Relaxed structures: Aea2 Si2CN4(100) on F-43m NdPdBi(110)

2 cells of Si2CN4(100) on 2 of NdPdBi(110), with [001] along [1-10]; the film is strained by −0.6% and −2.5% in the plane and +2.2% along its normal. The learned potential PET-MAD placed the film on the substrate, for up to three pairs of terminations. DFT then relaxed up to 6 Å on each side of the interface, with the rest of the substrate held and the rest of the film rigid, and the same atoms of each slab alone.

The interface (20 Bi, 14 C, 56 N, 20 Nd, 20 Pd and 28 Si atoms), relaxed in r2SCAN+rVV10:
158
Lattice="4.8059 0 0 0 13.5931 0 0 0 56" pbc="T T F"
Bi 2.405 0.019 7.095
Bi 2.405 6.816 7.095
Nd 2.404 3.409 7.176
Nd 2.404 10.206 7.176
Pd 0.005 5.11 7.373
Pd 0.005 11.907 7.373
Pd 2.402 1.71 9.588
Bi 4.804 3.364 9.611
Nd 0 6.788 9.556
Pd 2.402 8.506 9.588
Bi 4.804 10.161 9.611
Nd 0 13.584 9.556
Bi 2.403 0 12.037
Nd 2.403 3.398 12.037
Pd 0 5.097 12.037
Bi 2.403 6.797 12.037
Nd 2.403 10.195 12.037
Pd 0 11.894 12.037
Nd 0 0 14.44
Pd 2.403 1.699 14.44
Bi 0 3.398 14.44
Nd 0 6.797 14.44
Pd 2.403 8.496 14.44
Bi 0 10.195 14.44
Bi 2.403 0 16.843
Nd 2.403 3.398 16.843
Pd 0 5.097 16.843
Bi 2.403 6.797 16.843
Nd 2.403 10.195 16.843
Pd 0 11.894 16.843
Nd 0 0 19.246
Pd 2.403 1.699 19.246
Bi 0 3.398 19.246
Nd 0 6.797 19.246
Pd 2.403 8.496 19.246
Bi 0 10.195 19.246
Bi 2.403 0 21.649
Nd 2.403 3.398 21.649
Pd 0 5.097 21.649
Bi 2.403 6.797 21.649
Nd 2.403 10.195 21.649
Pd 0 11.894 21.649
Nd 0 0 24.052
Pd 2.403 1.699 24.052
Bi 0 3.398 24.052
Nd 0 6.797 24.052
Pd 2.403 8.496 24.052
Bi 0 10.195 24.052
Pd 0.059 5.131 26.434
Pd 4.793 11.906 26.383
Nd 2.4 3.389 26.469
Bi 2.484 6.764 26.515
Nd 2.462 10.116 26.491
Bi 2.357 13.538 26.461
Bi 0.209 10.175 28.666
Pd 1.969 1.568 28.788
Bi 4.68 3.442 28.777
Nd 4.484 -0.001 29.168
Nd 0.478 6.68 29.179
Pd 2.834 8.992 29.745
N 1.309 8.182 31.044
N 3.993 1.361 31.112
Si 2.345 1.678 31.14
N 1.803 5.664 31.256
Si 4.505 8.708 31.392
C 1.964 4.46 31.525
N 4.523 12.414 31.513
N 2.061 3.302 31.747
C 4.536 11.279 31.96
Si 2.12 7.143 32.13
Si 4.701 0.402 32.256
N 1.568 0.695 32.395
N 3.799 7.441 32.375
N 4.505 10.145 32.361
N 1.446 7.173 33.734
Si 2.276 0.083 33.838
N 3.96 0.389 33.806
N 4.239 5.183 33.85
Si 4.565 6.846 33.82
N 1.976 12.005 33.927
C 4.366 4.07 34.309
C 2.014 10.867 34.328
N 4.437 2.957 34.747
N 1.996 9.725 34.703
Si 2.216 8.076 35.011
Si 4.674 1.308 35.056
N 1.522 0.888 35.17
N 3.877 7.661 35.171
N 3.908 0.923 36.544
N 1.505 7.72 36.544
Si 2.242 1.294 36.666
Si 4.645 8.091 36.666
N 1.954 2.919 36.94
N 4.357 9.716 36.94
C 1.989 4.071 37.252
C 4.392 10.867 37.252
N 1.931 5.221 37.552
N 4.334 12.017 37.552
Si 4.64 0.043 37.823
Si 2.237 6.84 37.823
N 1.501 0.416 37.94
N 3.904 7.212 37.94
N 3.904 0.418 39.33
N 1.501 7.214 39.33
Si 2.238 0.049 39.449
Si 4.641 6.846 39.449
N 4.345 5.224 39.726
N 1.942 12.02 39.726
C 4.394 4.074 40.032
C 1.992 10.871 40.032
N 4.359 2.928 40.348
N 1.956 9.724 40.348
Si 4.643 1.299 40.606
Si 2.24 8.095 40.606
N 1.502 0.931 40.727
N 3.905 7.727 40.727
N 3.908 0.923 42.114
N 1.505 7.72 42.114
Si 2.242 1.294 42.235
Si 4.645 8.091 42.235
N 1.954 2.919 42.51
N 4.357 9.716 42.51
C 1.989 4.071 42.821
C 4.392 10.867 42.821
N 1.931 5.221 43.121
N 4.334 12.017 43.121
Si 4.64 0.043 43.392
Si 2.237 6.84 43.392
N 1.501 0.416 43.509
N 3.904 7.212 43.509
N 3.892 0.488 44.873
N 1.489 7.285 44.873
Si 2.236 0.065 45.028
Si 4.639 6.862 45.028
N 4.414 5.206 45.353
N 2.011 12.002 45.353
C 4.39 4.081 45.768
C 1.987 10.877 45.768
Si 4.623 1.294 46.214
N 4.304 2.956 46.2
Si 2.22 8.091 46.214
N 1.901 9.753 46.2
N 1.499 0.968 46.29
N 3.902 7.764 46.29
N 3.873 0.57 47.614
N 1.47 7.367 47.614
Si 2.194 0.837 47.91
Si 4.597 7.633 47.91
Si 2.382 6.173 48.394
Si 4.785 12.969 48.394
N 1.566 4.733 48.533
N 3.969 11.53 48.533
N 2.053 2.378 48.648
C 1.864 3.549 48.583
N 4.456 9.175 48.648
C 4.267 10.345 48.583
N 3.903 6.432 48.821
N 1.5 13.229 48.821

The strained slab of Aea2 Si2CN4(100) alone (14 C, 56 N and 28 Si atoms), relaxed in r2SCAN+rVV10:
98
Lattice="4.8059 0 0 0 13.5931 0 0 0 30.72" pbc="T T F"
N 3.946 1.719 6.56
N 1.543 8.516 6.56
N 2.088 5.79 6.732
N 4.491 12.587 6.732
N 1.625 3.424 6.755
C 1.898 4.614 6.762
N 4.028 10.22 6.757
C 4.301 11.411 6.763
Si 2.419 1.987 6.957
Si 0.017 8.784 6.958
Si 4.64 0.527 7.481
Si 2.237 7.324 7.481
N 1.517 0.807 7.775
N 3.92 7.604 7.775
N 3.946 0.397 9.097
N 1.543 7.194 9.097
Si 2.264 0.072 9.172
N 4.335 5.207 9.172
Si 4.668 6.869 9.172
N 1.932 12.004 9.172
C 4.428 4.084 9.614
C 2.025 10.881 9.614
N 4.464 2.957 10.029
N 2.061 9.753 10.029
Si 4.683 1.3 10.361
Si 2.28 8.097 10.361
N 1.535 0.877 10.513
N 3.938 7.674 10.513
N 3.946 0.944 11.877
N 1.543 7.74 11.877
Si 2.28 1.314 11.998
Si 4.683 8.111 11.998
N 1.992 2.939 12.273
N 4.396 9.736 12.273
C 2.027 4.091 12.584
C 4.43 10.887 12.584
N 1.969 5.241 12.884
N 4.372 12.037 12.884
Si 4.679 0.064 13.155
Si 2.276 6.86 13.155
N 1.54 0.436 13.272
N 3.943 7.232 13.272
N 3.942 0.438 14.662
N 1.539 7.234 14.662
Si 2.277 0.069 14.781
Si 4.68 6.866 14.781
N 4.383 5.244 15.058
N 1.98 12.04 15.058
C 4.433 4.095 15.364
C 2.03 10.891 15.364
N 4.397 2.948 15.681
N 1.994 9.744 15.681
Si 4.681 1.319 15.938
Si 2.278 8.116 15.938
N 1.54 0.951 16.059
N 3.943 7.747 16.059
N 3.946 0.944 17.446
N 1.543 7.74 17.446
Si 2.28 1.314 17.567
Si 4.683 8.111 17.567
N 1.992 2.939 17.842
N 4.396 9.736 17.842
C 2.027 4.091 18.153
C 4.43 10.887 18.153
N 1.969 5.241 18.453
N 4.372 12.037 18.453
Si 4.679 0.064 18.725
Si 2.276 6.86 18.725
N 1.54 0.436 18.842
N 3.943 7.232 18.842
N 3.93 0.509 20.205
N 1.527 7.305 20.205
Si 2.275 0.085 20.36
Si 4.678 6.882 20.36
N 4.452 5.226 20.686
N 2.049 12.022 20.686
C 4.428 4.101 21.101
C 2.025 10.897 21.101
Si 4.662 1.314 21.546
N 4.342 2.977 21.532
Si 2.259 8.111 21.546
N 1.939 9.773 21.532
N 1.537 0.988 21.622
N 3.94 7.785 21.622
N 3.911 0.59 22.946
N 1.508 7.387 22.946
Si 2.232 0.857 23.243
Si 4.635 7.654 23.243
Si 2.42 6.193 23.727
Si 0.017 12.989 23.727
C 1.902 3.569 23.915
N 1.605 4.753 23.866
C 4.305 10.365 23.915
N 4.008 11.55 23.866
N 2.091 2.398 23.98
N 4.494 9.195 23.98
N 3.941 6.452 24.153
N 1.538 13.249 24.153
